Relaxed crystal structures

CsCoF4 (P4/mmm), relaxed in r2SCAN+U:
{"group": "P4/mmm", "cell": {"a": 3.958, "c": 6.324}, "sites": [["Co", "1a", 0, 0, 0], ["Cs", "1d", 0.5, 0.5, 0.5], ["F", "2f", 0, 0.5, 0], ["F", "2g", 0, 0, 0.2885]]}

CsCo2F7 (I4/mcm), relaxed in r2SCAN+U:
{"group": "I4/mcm", "cell": {"a": 5.43, "c": 20.321}, "sites": [["Cs", "4b", 0, 0.5, 0.25], ["Co", "8f", 0, 0, 0.0925], ["F", "4c", 0, 0, 0], ["F", "8f", 0, 0, 0.1825], ["F", "16l", 0.2072, 0.7072, 0.0936]]}

CuCoF6 (C2/m), relaxed in r2SCAN+U:
{"group": "C2/m", "cell": {"a": 10.289, "b": 7.313, "c": 7.281, "beta": 134.84}, "sites": [["Cu", "4e", 0.25, 0.25, 0], ["Co", "4f", 0.25, 0.25, 0.5], ["F", "4i", 0.1962, 0, 0.4795], ["F", "4i", 0.1959, 0, 0.9049], ["F", "8j", 0.003, 0.2964, 0.8059], ["F", "8j", 0.2051, 0.2995, 0.705]]}

NiCoF6 (C2/m), relaxed in r2SCAN+U:
{"group": "C2/m", "cell": {"a": 10.156, "b": 7.253, "c": 7.323, "beta": 134.87}, "sites": [["Ni", "4e", 0.25, 0.25, 0], ["Co", "4f", 0.25, 0.25, 0.5], ["F", "4i", 0.1921, 0, 0.4926], ["F", "4i", 0.1885, 0, 0.8956], ["F", "8j", 0.0118, 0.3029, 0.814], ["F", "8j", 0.2095, 0.3059, 0.7021]]}
